Relaxed surfaces of Sc3Ge4 (Cmcm)

Miller indices refer to the conventional cell with roughly a = 3.9 Å, b = 10.2 Å, c = 13.7 Å. A slab's termination, or an adsorbate's site, needn't be the most stable one. Unless it was free, the lattice is the bulk crystal's, which may come from another functional.

A (010) slab with H added as an adsorbate (32 Ge, 1 H and 24 Sc atoms), relaxed in RPBE with the first 40 atoms held:
57
Lattice="7.78 0 0 0 13.8828 0 0 0 25.1704" pbc="T T F"
Ge 0 7.301 6.555
Ge 0 13.523 6.555
Sc 0 10.412 6.841
Sc 3.89 10.412 6.913
Ge 2.056 8.462 7.374
Ge 5.724 8.462 7.374
Ge 2.056 12.362 7.374
Ge 5.724 12.362 7.374
Sc 1.829 1.287 8.099
Sc 5.951 1.287 8.099
Ge 3.89 3.471 8.096
Sc 1.829 5.654 8.099
Sc 5.951 5.654 8.099
Ge 0 3.471 8.226
Ge 1.924 10.412 9.17
Ge 5.856 10.412 9.17
Sc 0 8.306 9.599
Sc 3.89 8.286 9.643
Sc 0 12.518 9.599
Sc 3.89 12.538 9.643
Ge 3.89 1.55 9.974
Ge 3.89 5.392 9.974
Ge 0 1.555 10.154
Ge 0 5.386 10.154
Sc 1.975 3.471 10.736
Sc 5.805 3.471 10.736
Ge 1.941 0 11.335
Ge 5.839 0 11.335
Ge 1.941 6.941 11.335
Ge 5.839 6.941 11.335
Sc 1.975 10.412 11.935
Sc 5.805 10.412 11.935
Ge 0 8.496 12.516
Ge 0 12.328 12.516
Ge 3.89 8.491 12.697
Ge 3.89 12.333 12.697
Sc 3.89 1.345 13.028
Sc 3.89 5.597 13.028
Sc 0 1.365 13.072
Sc 0 5.577 13.072
Ge 1.919 3.469 13.506
Ge 5.861 3.469 13.506
Ge 0 10.365 14.42
Ge 3.89 10.53 14.531
Sc 1.818 12.585 14.578
Sc 5.962 12.585 14.578
Sc 2.022 8.237 14.7
Sc 5.758 8.237 14.7
Ge 2.046 1.503 15.29
Ge 5.734 1.503 15.29
Ge 2.067 5.385 15.314
Ge 5.713 5.385 15.314
H 3.89 8.102 15.636
Sc 3.89 3.434 15.77
Sc 0 3.45 15.827
Ge 0 0.347 16.135
Ge 0 6.585 16.059

A (010) slab with H added as an adsorbate (32 Ge, 1 H and 24 Sc atoms), relaxed in RPBE with the first 40 atoms held:
57
Lattice="7.78 0 0 0 13.8828 0 0 0 25.1704" pbc="T T F"
Ge 0 7.301 6.555
Ge 0 13.523 6.555
Sc 0 10.412 6.841
Sc 3.89 10.412 6.913
Ge 2.056 8.462 7.374
Ge 5.724 8.462 7.374
Ge 2.056 12.362 7.374
Ge 5.724 12.362 7.374
Sc 1.829 1.287 8.099
Sc 5.951 1.287 8.099
Ge 3.89 3.471 8.096
Sc 1.829 5.654 8.099
Sc 5.951 5.654 8.099
Ge 0 3.471 8.226
Ge 1.924 10.412 9.17
Ge 5.856 10.412 9.17
Sc 0 8.306 9.599
Sc 3.89 8.286 9.643
Sc 0 12.518 9.599
Sc 3.89 12.538 9.643
Ge 3.89 1.55 9.974
Ge 3.89 5.392 9.974
Ge 0 1.555 10.154
Ge 0 5.386 10.154
Sc 1.975 3.471 10.736
Sc 5.805 3.471 10.736
Ge 1.941 0 11.335
Ge 5.839 0 11.335
Ge 1.941 6.941 11.335
Ge 5.839 6.941 11.335
Sc 1.975 10.412 11.935
Sc 5.805 10.412 11.935
Ge 0 8.496 12.516
Ge 0 12.328 12.516
Ge 3.89 8.491 12.697
Ge 3.89 12.333 12.697
Sc 3.89 1.345 13.028
Sc 3.89 5.597 13.028
Sc 0 1.365 13.072
Sc 0 5.577 13.072
Ge 1.917 3.472 13.508
Ge 5.863 3.471 13.508
Ge 0 10.403 14.452
Sc 1.863 8.257 14.592
Sc 5.917 8.257 14.592
Ge 3.89 10.417 14.595
Sc 1.826 12.597 14.572
Sc 5.954 12.597 14.572
Ge 2.106 5.466 15.227
Ge 5.673 5.466 15.227
Ge 2.045 1.532 15.314
Ge 5.735 1.532 15.314
Sc 0 3.501 15.845
Sc 3.89 3.484 15.759
Ge 0 0.356 16.135
Ge 0 6.592 16.156
H 7.779 5.488 17.35

A (010) slab with H added as an adsorbate (32 Ge, 1 H and 24 Sc atoms), relaxed in RPBE with the first 40 atoms held:
57
Lattice="7.78 0 0 0 13.8828 0 0 0 25.1704" pbc="T T F"
Ge 0 7.301 6.555
Ge 0 13.523 6.555
Sc 0 10.412 6.841
Sc 3.89 10.412 6.913
Ge 2.056 8.462 7.374
Ge 5.724 8.462 7.374
Ge 2.056 12.362 7.374
Ge 5.724 12.362 7.374
Sc 1.829 1.287 8.099
Sc 5.951 1.287 8.099
Ge 3.89 3.471 8.096
Sc 1.829 5.654 8.099
Sc 5.951 5.654 8.099
Ge 0 3.471 8.226
Ge 1.924 10.412 9.17
Ge 5.856 10.412 9.17
Sc 0 8.306 9.599
Sc 3.89 8.286 9.643
Sc 0 12.518 9.599
Sc 3.89 12.538 9.643
Ge 3.89 1.55 9.974
Ge 3.89 5.392 9.974
Ge 0 1.555 10.154
Ge 0 5.386 10.154
Sc 1.975 3.471 10.736
Sc 5.805 3.471 10.736
Ge 1.941 0 11.335
Ge 5.839 0 11.335
Ge 1.941 6.941 11.335
Ge 5.839 6.941 11.335
Sc 1.975 10.412 11.935
Sc 5.805 10.412 11.935
Ge 0 8.496 12.516
Ge 0 12.328 12.516
Ge 3.89 8.491 12.697
Ge 3.89 12.333 12.697
Sc 3.89 1.345 13.028
Sc 3.89 5.597 13.028
Sc 0 1.365 13.072
Sc 0 5.577 13.072
Ge 1.913 3.471 13.542
Ge 5.867 3.471 13.542
Ge 0 10.412 14.439
Sc 1.833 8.237 14.574
Sc 5.947 8.237 14.574
Ge 3.89 10.412 14.573
Sc 1.833 12.587 14.574
Sc 5.947 12.587 14.574
Ge 2.076 1.507 15.297
Ge 5.704 1.507 15.297
Ge 2.076 5.434 15.297
Ge 5.704 5.434 15.297
Sc 3.89 3.471 15.865
Ge 0 0.345 16.052
Sc 0 3.471 16.111
Ge 0 6.596 16.052
H 0 3.471 17.964

A (010) slab with O added as an adsorbate (32 Ge, 1 O and 24 Sc atoms), relaxed in RPBE with the first 40 atoms held:
57
Lattice="7.78 0 0 0 13.8828 0 0 0 25.1704" pbc="T T F"
Ge 0 7.301 6.555
Ge 0 13.523 6.555
Sc 0 10.412 6.841
Sc 3.89 10.412 6.913
Ge 2.056 8.462 7.374
Ge 5.724 8.462 7.374
Ge 2.056 12.362 7.374
Ge 5.724 12.362 7.374
Sc 1.829 1.287 8.099
Sc 5.951 1.287 8.099
Ge 3.89 3.471 8.096
Sc 1.829 5.654 8.099
Sc 5.951 5.654 8.099
Ge 0 3.471 8.226
Ge 1.924 10.412 9.17
Ge 5.856 10.412 9.17
Sc 0 8.306 9.599
Sc 3.89 8.286 9.643
Sc 0 12.518 9.599
Sc 3.89 12.538 9.643
Ge 3.89 1.55 9.974
Ge 3.89 5.392 9.974
Ge 0 1.555 10.154
Ge 0 5.386 10.154
Sc 1.975 3.471 10.736
Sc 5.805 3.471 10.736
Ge 1.941 0 11.335
Ge 5.839 0 11.335
Ge 1.941 6.941 11.335
Ge 5.839 6.941 11.335
Sc 1.975 10.412 11.935
Sc 5.805 10.412 11.935
Ge 0 8.496 12.516
Ge 0 12.328 12.516
Ge 3.89 8.491 12.697
Ge 3.89 12.333 12.697
Sc 3.89 1.345 13.028
Sc 3.89 5.597 13.028
Sc 0 1.365 13.072
Sc 0 5.577 13.072
Ge 1.915 3.451 13.507
Ge 5.864 3.451 13.507
Ge 0.001 10.341 14.391
Ge 3.891 10.616 14.491
Sc 1.802 12.592 14.588
Sc 5.978 12.592 14.588
Sc 2.236 8.227 14.932
Sc 5.546 8.226 14.931
Ge 2.053 1.496 15.294
Ge 5.727 1.496 15.295
Ge 2.054 5.352 15.266
Ge 5.727 5.352 15.266
Sc 0 3.439 15.839
Sc 3.89 3.428 15.776
O 3.891 8.183 15.938
Ge 0 0.349 16.134
Ge 0 6.474 16.177

A (010) slab with O added as an adsorbate (32 Ge, 1 O and 24 Sc atoms), relaxed in RPBE with the first 40 atoms held:
57
Lattice="7.78 0 0 0 13.8828 0 0 0 25.1704" pbc="T T F"
Ge 0 7.301 6.555
Ge 0 13.523 6.555
Sc 0 10.412 6.841
Sc 3.89 10.412 6.913
Ge 2.056 8.462 7.374
Ge 5.724 8.462 7.374
Ge 2.056 12.362 7.374
Ge 5.724 12.362 7.374
Sc 1.829 1.287 8.099
Sc 5.951 1.287 8.099
Ge 3.89 3.471 8.096
Sc 1.829 5.654 8.099
Sc 5.951 5.654 8.099
Ge 0 3.471 8.226
Ge 1.924 10.412 9.17
Ge 5.856 10.412 9.17
Sc 0 8.306 9.599
Sc 3.89 8.286 9.643
Sc 0 12.518 9.599
Sc 3.89 12.538 9.643
Ge 3.89 1.55 9.974
Ge 3.89 5.392 9.974
Ge 0 1.555 10.154
Ge 0 5.386 10.154
Sc 1.975 3.471 10.736
Sc 5.805 3.471 10.736
Ge 1.941 0 11.335
Ge 5.839 0 11.335
Ge 1.941 6.941 11.335
Ge 5.839 6.941 11.335
Sc 1.975 10.412 11.935
Sc 5.805 10.412 11.935
Ge 0 8.496 12.516
Ge 0 12.328 12.516
Ge 3.89 8.491 12.697
Ge 3.89 12.333 12.697
Sc 3.89 1.345 13.028
Sc 3.89 5.597 13.028
Sc 0 1.365 13.072
Sc 0 5.577 13.072
Ge 1.906 3.486 13.472
Ge 5.865 3.461 13.58
Ge 7.719 10.439 14.447
Sc 5.93 8.217 14.566
Sc 1.817 8.364 14.608
Ge 3.905 10.434 14.584
Sc 1.819 12.55 14.578
Sc 5.95 12.639 14.577
Ge 2.105 1.415 15.075
Ge 2.072 5.652 15.16
Ge 5.734 1.555 15.379
Ge 5.736 5.392 15.367
Sc 3.746 3.5 15.894
Sc 0.286 3.521 15.987
Ge 7.77 6.712 16.104
Ge 0.081 0.487 16.21
O 2.065 4.215 16.717

A (010) slab with O added as an adsorbate (32 Ge, 1 O and 24 Sc atoms), relaxed in RPBE with the first 40 atoms held:
57
Lattice="7.78 0 0 0 13.8828 0 0 0 25.1704" pbc="T T F"
Ge 0 7.301 6.555
Ge 0 13.523 6.555
Sc 0 10.412 6.841
Sc 3.89 10.412 6.913
Ge 2.056 8.462 7.374
Ge 5.724 8.462 7.374
Ge 2.056 12.362 7.374
Ge 5.724 12.362 7.374
Sc 1.829 1.287 8.099
Sc 5.951 1.287 8.099
Ge 3.89 3.471 8.096
Sc 1.829 5.654 8.099
Sc 5.951 5.654 8.099
Ge 0 3.471 8.226
Ge 1.924 10.412 9.17
Ge 5.856 10.412 9.17
Sc 0 8.306 9.599
Sc 3.89 8.286 9.643
Sc 0 12.518 9.599
Sc 3.89 12.538 9.643
Ge 3.89 1.55 9.974
Ge 3.89 5.392 9.974
Ge 0 1.555 10.154
Ge 0 5.386 10.154
Sc 1.975 3.471 10.736
Sc 5.805 3.471 10.736
Ge 1.941 0 11.335
Ge 5.839 0 11.335
Ge 1.941 6.941 11.335
Ge 5.839 6.941 11.335
Sc 1.975 10.412 11.935
Sc 5.805 10.412 11.935
Ge 0 8.496 12.516
Ge 0 12.328 12.516
Ge 3.89 8.491 12.697
Ge 3.89 12.333 12.697
Sc 3.89 1.345 13.028
Sc 3.89 5.597 13.028
Sc 0 1.365 13.072
Sc 0 5.577 13.072
Ge 1.921 3.47 13.51
Ge 5.859 3.47 13.51
Ge 0 10.277 14.312
Sc 1.856 8.211 14.577
Sc 5.924 8.211 14.577
Ge 3.89 10.438 14.602
Sc 1.693 12.584 14.703
Sc 6.087 12.584 14.703
Ge 2.039 1.519 15.281
Ge 5.741 1.519 15.281
Ge 2.07 5.438 15.303
Ge 5.71 5.438 15.303
Sc 3.89 3.447 15.768
Sc 0 3.574 15.804
O 0 12.687 15.907
Ge 0 6.58 16.146
Ge 0 0.609 16.659

A (010) slab (32 Ge and 24 Sc atoms), relaxed in RPBE with the first 40 atoms held:
56
Lattice="7.78 0 0 0 13.8828 0 0 0 25.1704" pbc="T T F"
Ge 0 7.301 6.555
Ge 0 13.523 6.555
Sc 0 10.412 6.841
Sc 3.89 10.412 6.913
Ge 2.056 8.462 7.374
Ge 5.724 8.462 7.374
Ge 2.056 12.362 7.374
Ge 5.724 12.362 7.374
Sc 1.829 1.287 8.099
Sc 5.951 1.287 8.099
Ge 3.89 3.471 8.096
Sc 1.829 5.654 8.099
Sc 5.951 5.654 8.099
Ge 0 3.471 8.226
Ge 1.924 10.412 9.17
Ge 5.856 10.412 9.17
Sc 0 8.306 9.599
Sc 3.89 8.286 9.643
Sc 0 12.518 9.599
Sc 3.89 12.538 9.643
Ge 3.89 1.55 9.974
Ge 3.89 5.392 9.974
Ge 0 1.555 10.154
Ge 0 5.386 10.154
Sc 1.975 3.471 10.736
Sc 5.805 3.471 10.736
Ge 1.941 0 11.335
Ge 5.839 0 11.335
Ge 1.941 6.941 11.335
Ge 5.839 6.941 11.335
Sc 1.975 10.412 11.935
Sc 5.805 10.412 11.935
Ge 0 8.496 12.516
Ge 0 12.328 12.516
Ge 3.89 8.491 12.697
Ge 3.89 12.333 12.697
Sc 3.89 1.345 13.028
Sc 3.89 5.597 13.028
Sc 0 1.365 13.072
Sc 0 5.577 13.072
Ge 1.924 3.471 13.501
Ge 5.856 3.471 13.501
Ge 0.001 10.412 14.445
Sc 1.83 8.231 14.571
Sc 5.952 8.231 14.57
Ge 3.891 10.412 14.578
Sc 1.828 12.594 14.571
Sc 5.952 12.593 14.571
Ge 2.054 1.523 15.298
Ge 5.726 1.523 15.298
Ge 2.053 5.423 15.299
Ge 5.728 5.423 15.299
Sc 0 3.469 15.832
Sc 3.89 3.474 15.761
Ge 0 0.362 16.125
Ge 0 6.583 16.125

A (001) slab with H added as an adsorbate (16 Ge, 1 H and 12 Sc atoms), relaxed in RPBE with the first 23 atoms held:
29
Lattice="5.4912 0 0 2.7355 7.2756 0 0 0 28.7828" pbc="T T F"
Ge 0.301 0.137 6.648
Ge 6.088 2.479 7.528
Ge 4.747 5.8 7.555
Sc 3.283 1.134 7.67
Sc 1.95 4.978 7.758
Sc 0.547 0.207 9.671
Ge 2.087 2.87 9.671
Sc 4.661 3.845 9.671
Ge 6.2 6.508 9.671
Ge 6.002 2.273 11.632
Ge 4.625 5.911 11.632
Sc 3.213 1.217 11.795
Sc 1.835 4.855 11.795
Ge 0 0 13.141
Ge 4.113 3.638 13.141
Sc 6.392 2.421 14.488
Sc 5.014 6.059 14.488
Ge 3.602 1.364 14.651
Ge 2.224 5.002 14.651
Ge 2.026 0.768 16.612
Sc 3.566 3.431 16.612
Ge 6.14 4.405 16.612
Sc 7.68 7.068 16.612
H 0.502 0.226 18.469
Sc 4.772 5.985 18.501
Sc 6.218 2.345 18.562
Ge 1.965 5.062 18.735
Ge 3.438 1.152 18.755
Ge 3.741 3.497 19.628

A (001) slab with H added as an adsorbate (16 Ge, 1 H and 12 Sc atoms), relaxed in RPBE with the first 23 atoms held:
29
Lattice="5.4912 0 0 2.7355 7.2756 0 0 0 28.7828" pbc="T T F"
Ge 0.301 0.137 6.648
Ge 6.088 2.479 7.528
Ge 4.747 5.8 7.555
Sc 3.283 1.134 7.67
Sc 1.95 4.978 7.758
Sc 0.547 0.207 9.671
Ge 2.087 2.87 9.671
Sc 4.661 3.845 9.671
Ge 6.2 6.508 9.671
Ge 6.002 2.273 11.632
Ge 4.625 5.911 11.632
Sc 3.213 1.217 11.795
Sc 1.835 4.855 11.795
Ge 0 0 13.141
Ge 4.113 3.638 13.141
Sc 6.392 2.421 14.488
Sc 5.014 6.059 14.488
Ge 3.602 1.364 14.651
Ge 2.224 5.002 14.651
Ge 2.026 0.768 16.612
Sc 3.566 3.431 16.612
Ge 6.14 4.405 16.612
Sc 7.68 7.068 16.612
Ge 3.654 1.214 18.643
Sc 0.898 2.308 18.687
Ge 2.033 5.086 18.709
Sc 4.823 6.11 18.657
H 1.029 0.411 19.446
Ge 3.799 3.513 19.635

A (001) slab with H added as an adsorbate (16 Ge, 1 H and 12 Sc atoms), relaxed in RPBE with the first 23 atoms held:
29
Lattice="5.4912 0 0 2.7355 7.2756 0 0 0 28.7828" pbc="T T F"
Ge 0.301 0.137 6.648
Ge 6.088 2.479 7.528
Ge 4.747 5.8 7.555
Sc 3.283 1.134 7.67
Sc 1.95 4.978 7.758
Sc 0.547 0.207 9.671
Ge 2.087 2.87 9.671
Sc 4.661 3.845 9.671
Ge 6.2 6.508 9.671
Ge 6.002 2.273 11.632
Ge 4.625 5.911 11.632
Sc 3.213 1.217 11.795
Sc 1.835 4.855 11.795
Ge 0 0 13.141
Ge 4.113 3.638 13.141
Sc 6.392 2.421 14.488
Sc 5.014 6.059 14.488
Ge 3.602 1.364 14.651
Ge 2.224 5.002 14.651
Ge 2.026 0.768 16.612
Sc 3.566 3.431 16.612
Ge 6.14 4.405 16.612
Sc 7.68 7.068 16.612
Sc 6.352 2.479 18.592
Sc 4.936 5.967 18.566
Ge 3.616 1.163 18.716
Ge 2.149 5.144 18.682
Ge 3.86 3.514 19.751
H 3.05 3.234 21.069

A (001) slab with O added as an adsorbate (16 Ge, 1 O and 12 Sc atoms), relaxed in RPBE with the first 23 atoms held:
29
Lattice="5.4912 0 0 2.7355 7.2756 0 0 0 28.7828" pbc="T T F"
Ge 0.301 0.137 6.648
Ge 6.088 2.479 7.528
Ge 4.747 5.8 7.555
Sc 3.283 1.134 7.67
Sc 1.95 4.978 7.758
Sc 0.547 0.207 9.671
Ge 2.087 2.87 9.671
Sc 4.661 3.845 9.671
Ge 6.2 6.508 9.671
Ge 6.002 2.273 11.632
Ge 4.625 5.911 11.632
Sc 3.213 1.217 11.795
Sc 1.835 4.855 11.795
Ge 0 0 13.141
Ge 4.113 3.638 13.141
Sc 6.392 2.421 14.488
Sc 5.014 6.059 14.488
Ge 3.602 1.364 14.651
Ge 2.224 5.002 14.651
Ge 2.026 0.768 16.612
Sc 3.566 3.431 16.612
Ge 6.14 4.405 16.612
Sc 7.68 7.068 16.612
Ge 3.775 1.306 18.499
Ge 1.975 5.04 18.701
Sc 4.75 6.273 18.922
Sc 0.998 2.089 19.013
Ge 3.69 3.454 19.736
O 1.196 0.403 19.914

A (001) slab with O added as an adsorbate (16 Ge, 1 O and 12 Sc atoms), relaxed in RPBE with the first 23 atoms held:
29
Lattice="5.4912 0 0 2.7355 7.2756 0 0 0 28.7828" pbc="T T F"
Ge 0.301 0.137 6.648
Ge 6.088 2.479 7.528
Ge 4.747 5.8 7.555
Sc 3.283 1.134 7.67
Sc 1.95 4.978 7.758
Sc 0.547 0.207 9.671
Ge 2.087 2.87 9.671
Sc 4.661 3.845 9.671
Ge 6.2 6.508 9.671
Ge 6.002 2.273 11.632
Ge 4.625 5.911 11.632
Sc 3.213 1.217 11.795
Sc 1.835 4.855 11.795
Ge 0 0 13.141
Ge 4.113 3.638 13.141
Sc 6.392 2.421 14.488
Sc 5.014 6.059 14.488
Ge 3.602 1.364 14.651
Ge 2.224 5.002 14.651
Ge 2.026 0.768 16.612
Sc 3.566 3.431 16.612
Ge 6.14 4.405 16.612
Sc 7.68 7.068 16.612
Ge 3.787 1.323 18.654
Ge 2.085 5.089 18.681
Sc 4.872 6.138 18.708
Sc 1.072 2.271 18.849
O 2.02 0.651 19.643
Ge 3.898 3.574 19.718

A (001) slab (16 Ge and 12 Sc atoms), relaxed in RPBE with the first 23 atoms held:
28
Lattice="5.4912 0 0 2.7355 7.2756 0 0 0 28.7828" pbc="T T F"
Ge 0.301 0.137 6.648
Ge 6.088 2.479 7.528
Ge 4.747 5.8 7.555
Sc 3.283 1.134 7.67
Sc 1.95 4.978 7.758
Sc 0.547 0.207 9.671
Ge 2.087 2.87 9.671
Sc 4.661 3.845 9.671
Ge 6.2 6.508 9.671
Ge 6.002 2.273 11.632
Ge 4.625 5.911 11.632
Sc 3.213 1.217 11.795
Sc 1.835 4.855 11.795
Ge 0 0 13.141
Ge 4.113 3.638 13.141
Sc 6.392 2.421 14.488
Sc 5.014 6.059 14.488
Ge 3.602 1.364 14.651
Ge 2.224 5.002 14.651
Ge 2.026 0.768 16.612
Sc 3.566 3.431 16.612
Ge 6.14 4.405 16.612
Sc 7.68 7.068 16.612
Sc 4.905 5.933 18.523
Sc 6.333 2.502 18.615
Ge 2.112 5.109 18.725
Ge 3.513 1.16 18.755
Ge 3.821 3.497 19.639
